Relaxed crystal structures

Co21Ir2Pt6 (C2/m), relaxed in r2SCAN:
{"group": "C2/m", "cell": {"a": 19.76, "b": 3.612, "c": 14.021, "beta": 134.95}, "sites": [["Co", "2a", 0, 0, 0], ["Co", "4i", 0.5506, 0, 0.931], ["Co", "4i", 0.1036, 0, 0.8636], ["Pt", "4i", 0.6507, 0, 0.7883], ["Co", "4i", 0.2051, 0, 0.7181], ["Co", "4i", 0.7581, 0, 0.6558], ["Co", "4i", 0.3067, 0, 0.5827], ["Ir", "4i", 0.8616, 0, 0.5134], ["Co", "4i", 0.4174, 0, 0.4508], ["Co", "4i", 0.9681, 0, 0.3863], ["Co", "4i", 0.517, 0, 0.3126], ["Pt", "4i", 0.0691, 0, 0.2402], ["Co", "4i", 0.6193, 0, 0.1699], ["Pt", "4i", 0.1709, 0, 0.1024], ["Co", "4i", 0.7236, 0, 0.0284]]}

Co21Ir2B6 (Fm-3m), relaxed in r2SCAN:
{"group": "Fm-3m", "cell": {"a": 10.431}, "sites": [["Ir", "8c", 0.25, 0.25, 0.25], ["Co", "4a", 0, 0, 0], ["Co", "32f", 0.3823, 0.3823, 0.3823], ["Co", "48h", 0, 0.17, 0.17], ["B", "24e", 0.2755, 0, 0]]}
